Relaxed structures: I4/mmm CaO2(001) on P3121 Te(10-10)

8 cells of CaO2(001) on 3 of Te(10-10), with [110] along [1-210]; the film is strained by −3.5% and −3.6% in the plane and +3.5% along its normal. The learned potential PET-MAD placed the film on the substrate, for up to three pairs of terminations. DFT then relaxed up to 6 Å on each side of the interface, with the rest of the substrate held and the rest of the film rigid, and the same atoms of each slab alone.

The interface (48 Ca, 96 O and 54 Te atoms), relaxed in r2SCAN+rVV10:
198
Lattice="4.4666 0 0 0 17.851 0 0 0 56" pbc="T T F"
Te 2.749 5.838 6.595
Te 2.749 11.788 6.595
Te 2.749 17.738 6.595
Te 1.069 1.902 7.508
Te 1.069 7.852 7.508
Te 1.069 13.802 7.508
Te 2.817 3.876 8.62
Te 2.817 9.826 8.62
Te 2.817 15.777 8.62
Te 0.573 5.936 10.516
Te 0.573 11.886 10.516
Te 0.573 17.837 10.516
Te 3.282 1.983 11.529
Te 3.282 7.934 11.529
Te 3.282 13.884 11.529
Te 0.592 3.967 12.555
Te 0.592 9.917 12.555
Te 0.592 15.868 12.555
Te 2.826 0 14.371
Te 2.826 5.95 14.371
Te 2.826 11.901 14.371
Te 1.048 1.983 15.397
Te 1.048 7.934 15.397
Te 1.048 13.884 15.397
Te 2.826 3.967 16.423
Te 2.826 9.917 16.423
Te 2.826 15.868 16.423
Te 0.592 0 18.239
Te 0.592 5.95 18.239
Te 0.592 11.901 18.239
Te 3.282 1.983 19.265
Te 3.282 7.934 19.265
Te 3.282 13.884 19.265
Te 0.592 3.967 20.291
Te 0.592 9.917 20.291
Te 0.592 15.868 20.291
Te 2.826 0 22.107
Te 2.826 5.95 22.107
Te 2.826 11.901 22.107
Te 1.048 1.983 23.133
Te 1.048 7.934 23.133
Te 1.048 13.884 23.133
Te 2.821 3.962 24.151
Te 2.818 9.913 24.168
Te 2.792 15.876 24.168
Te 0.498 0.163 26.049
Te 0.569 5.95 25.953
Te 0.706 11.833 26
Te 3.238 7.903 27.017
Te 3.228 2.072 27.186
Te 3.555 13.841 27.176
Te 0.529 9.857 27.979
Te 0.491 4.113 28.054
Te 0.83 15.943 28.085
O 4.287 16.478 29.54
O 1.938 0.687 30.598
O 4.153 2.979 30.604
O 1.935 5.23 30.622
O 4.17 7.492 30.599
O 1.938 9.713 30.628
O 4.165 11.967 30.602
O 1.929 14.306 30.572
Ca 4.164 0.651 31.297
Ca 4.166 5.227 31.44
Ca 1.94 7.481 31.427
Ca 1.931 11.984 31.374
Ca 4.147 14.284 31.432
Ca 1.94 2.971 31.5
Ca 4.165 9.743 31.518
Ca 1.908 16.416 31.746
O 1.927 0.812 32.105
O 4.178 2.965 32.114
O 1.937 5.242 32.133
O 4.176 7.478 32.112
O 1.935 9.739 32.14
O 4.162 11.997 32.112
O 1.909 14.139 32.077
O 4.138 16.408 32.168
O 4.16 0.85 34.077
O 1.927 3.031 34.077
O 4.161 5.263 34.073
O 1.928 7.49 34.075
O 4.161 9.703 34.075
O 1.928 11.949 34.075
O 4.159 14.133 34.077
O 1.92 16.4 34.089
Ca 4.154 16.419 34.504
Ca 4.161 3.013 34.816
Ca 1.928 5.25 34.839
Ca 4.161 7.483 34.843
Ca 4.161 11.959 34.779
Ca 1.927 0.778 34.944
Ca 1.928 9.727 34.856
Ca 1.926 14.192 34.979
O 4.161 0.792 35.579
O 1.928 3.024 35.579
O 4.161 5.255 35.579
O 1.928 7.486 35.579
O 4.161 9.718 35.579
O 1.928 11.949 35.579
O 4.161 14.181 35.579
O 1.928 16.412 35.579
O 1.928 0.792 37.497
O 4.161 3.024 37.497
O 1.928 5.255 37.497
O 4.161 7.487 37.497
O 1.928 9.718 37.497
O 4.161 11.949 37.497
O 1.928 14.181 37.497
O 4.161 16.412 37.497
Ca 4.162 0.794 38.254
Ca 1.929 3.025 38.254
Ca 4.162 5.256 38.254
Ca 1.929 7.488 38.254
Ca 4.162 9.719 38.254
Ca 1.929 11.951 38.254
Ca 4.162 14.182 38.254
Ca 1.929 16.413 38.254
O 1.928 0.792 39.013
O 4.161 3.024 39.013
O 1.928 5.255 39.013
O 4.161 7.486 39.013
O 1.928 9.718 39.013
O 4.161 11.949 39.013
O 1.928 14.181 39.013
O 4.161 16.412 39.013
O 4.161 0.792 40.931
O 1.928 3.024 40.931
O 4.161 5.255 40.931
O 1.928 7.487 40.931
O 4.161 9.718 40.931
O 1.928 11.949 40.931
O 4.161 14.181 40.931
O 1.928 16.412 40.931
Ca 1.929 0.794 41.689
Ca 4.162 3.025 41.689
Ca 1.929 5.256 41.689
Ca 4.162 7.488 41.689
Ca 1.929 9.719 41.689
Ca 4.162 11.951 41.689
Ca 1.929 14.182 41.689
Ca 4.162 16.413 41.689
O 4.161 0.792 42.448
O 1.928 3.024 42.448
O 4.161 5.255 42.448
O 1.928 7.486 42.448
O 4.161 9.718 42.448
O 1.928 11.949 42.448
O 4.161 14.181 42.448
O 1.928 16.412 42.448
O 1.928 0.792 44.366
O 4.161 3.024 44.366
O 1.928 5.255 44.366
O 4.161 7.487 44.366
O 1.928 9.718 44.366
O 4.161 11.949 44.366
O 1.928 14.181 44.366
O 4.161 16.412 44.366
Ca 4.16 0.795 45.108
Ca 1.927 3.026 45.108
Ca 4.16 5.258 45.108
Ca 1.927 7.489 45.108
Ca 4.16 9.72 45.108
Ca 1.927 11.952 45.108
Ca 4.16 14.183 45.108
Ca 1.927 16.415 45.108
O 1.926 0.796 45.876
O 4.159 3.028 45.876
O 1.926 5.259 45.876
O 4.159 7.49 45.876
O 1.926 9.722 45.876
O 4.159 11.953 45.876
O 1.926 14.184 45.876
O 4.159 16.416 45.876
O 4.165 0.784 47.826
O 1.932 3.016 47.826
O 4.165 5.247 47.826
O 1.932 7.478 47.826
O 4.165 9.71 47.826
O 1.932 11.941 47.826
O 4.165 14.173 47.826
O 1.932 16.404 47.826
Ca 1.934 0.786 48.531
Ca 4.167 3.017 48.531
Ca 1.934 5.249 48.531
Ca 4.167 7.48 48.531
Ca 1.934 9.712 48.531
Ca 4.167 11.943 48.531
Ca 1.934 14.174 48.531
Ca 4.167 16.406 48.531
O 4.167 0.784 49.344
O 1.934 3.015 49.344
O 4.167 5.247 49.344
O 1.934 7.478 49.344
O 4.167 9.709 49.344
O 1.934 11.941 49.344
O 4.167 14.172 49.344
O 1.934 16.403 49.344

The strained slab of I4/mmm CaO2(001) alone (48 Ca and 96 O atoms), relaxed in r2SCAN+rVV10:
144
Lattice="4.4666 0 0 0 17.851 0 0 0 32" pbc="T T F"
O 1.935 0.782 6.658
O 4.168 3.014 6.66
O 1.935 5.245 6.658
O 4.168 7.476 6.659
O 1.935 9.708 6.657
O 4.168 11.939 6.66
O 1.935 14.17 6.658
O 4.168 16.402 6.659
Ca 4.168 0.782 7.46
Ca 1.935 3.014 7.46
Ca 4.168 5.245 7.46
Ca 1.935 7.476 7.461
Ca 4.168 9.708 7.457
Ca 1.935 11.939 7.463
Ca 4.168 14.171 7.458
Ca 1.935 16.402 7.461
O 1.935 0.782 8.169
O 4.169 3.013 8.171
O 1.935 5.245 8.17
O 4.169 7.477 8.17
O 1.935 9.707 8.169
O 4.169 11.938 8.172
O 1.935 14.17 8.17
O 4.169 16.401 8.17
O 4.165 0.787 10.106
O 1.932 3.019 10.105
O 4.165 5.251 10.106
O 1.932 7.482 10.106
O 4.165 9.713 10.106
O 1.932 11.945 10.106
O 4.165 14.176 10.106
O 1.932 16.407 10.105
Ca 4.165 3.019 10.841
Ca 4.165 7.482 10.844
Ca 4.165 11.944 10.841
Ca 4.165 16.407 10.844
Ca 1.932 0.787 10.852
Ca 1.932 5.25 10.851
Ca 1.932 9.713 10.851
Ca 1.932 14.176 10.852
O 4.166 0.787 11.608
O 1.932 3.018 11.608
O 4.166 5.25 11.608
O 1.932 7.481 11.608
O 4.166 9.712 11.608
O 1.932 11.944 11.608
O 4.166 14.175 11.608
O 1.932 16.407 11.608
O 1.932 0.787 13.526
O 4.166 3.019 13.526
O 1.932 5.25 13.526
O 4.166 7.481 13.526
O 1.932 9.713 13.526
O 4.166 11.944 13.526
O 1.932 14.175 13.526
O 4.166 16.407 13.526
Ca 4.167 0.788 14.284
Ca 1.933 3.02 14.284
Ca 4.167 5.251 14.284
Ca 1.933 7.482 14.284
Ca 4.167 9.714 14.284
Ca 1.933 11.945 14.284
Ca 4.167 14.177 14.284
Ca 1.933 16.408 14.284
O 1.932 0.787 15.042
O 4.166 3.018 15.042
O 1.932 5.25 15.042
O 4.166 7.481 15.042
O 1.932 9.712 15.042
O 4.166 11.944 15.042
O 1.932 14.175 15.042
O 4.166 16.407 15.042
O 4.166 0.787 16.961
O 1.932 3.019 16.961
O 4.166 5.25 16.961
O 1.932 7.481 16.961
O 4.166 9.713 16.961
O 1.932 11.944 16.961
O 4.166 14.175 16.961
O 1.932 16.407 16.961
Ca 1.933 0.788 17.718
Ca 4.167 3.02 17.718
Ca 1.933 5.251 17.718
Ca 4.167 7.482 17.718
Ca 1.933 9.714 17.718
Ca 4.167 11.945 17.718
Ca 1.933 14.177 17.718
Ca 4.167 16.408 17.718
O 4.166 0.787 18.477
O 1.932 3.018 18.477
O 4.166 5.25 18.477
O 1.932 7.481 18.477
O 4.166 9.712 18.477
O 1.932 11.944 18.477
O 4.166 14.175 18.477
O 1.932 16.407 18.477
O 1.932 0.787 20.395
O 4.166 3.019 20.395
O 1.932 5.25 20.395
O 4.166 7.481 20.395
O 1.932 9.713 20.395
O 4.166 11.944 20.395
O 1.932 14.175 20.395
O 4.166 16.407 20.395
Ca 4.165 0.789 21.137
Ca 1.932 3.021 21.137
Ca 4.165 5.252 21.137
Ca 1.932 7.484 21.137
Ca 4.165 9.715 21.137
Ca 1.932 11.946 21.137
Ca 4.165 14.178 21.137
Ca 1.932 16.409 21.137
O 1.931 0.791 21.905
O 4.164 3.022 21.905
O 1.931 5.254 21.905
O 4.164 7.485 21.905
O 1.931 9.716 21.905
O 4.164 11.948 21.905
O 1.931 14.179 21.905
O 4.164 16.41 21.905
O 4.17 0.779 23.855
O 1.937 3.01 23.855
O 4.17 5.242 23.855
O 1.937 7.473 23.855
O 4.17 9.704 23.855
O 1.937 11.936 23.855
O 4.17 14.167 23.855
O 1.937 16.399 23.855
Ca 1.938 0.781 24.561
Ca 4.172 3.012 24.561
Ca 1.938 5.244 24.561
Ca 4.172 7.475 24.561
Ca 1.938 9.706 24.561
Ca 4.172 11.938 24.561
Ca 1.938 14.169 24.561
Ca 4.172 16.4 24.561
O 4.172 0.778 25.373
O 1.938 3.01 25.373
O 4.172 5.241 25.373
O 1.938 7.473 25.373
O 4.172 9.704 25.373
O 1.938 11.935 25.373
O 4.172 14.167 25.373
O 1.938 16.398 25.373
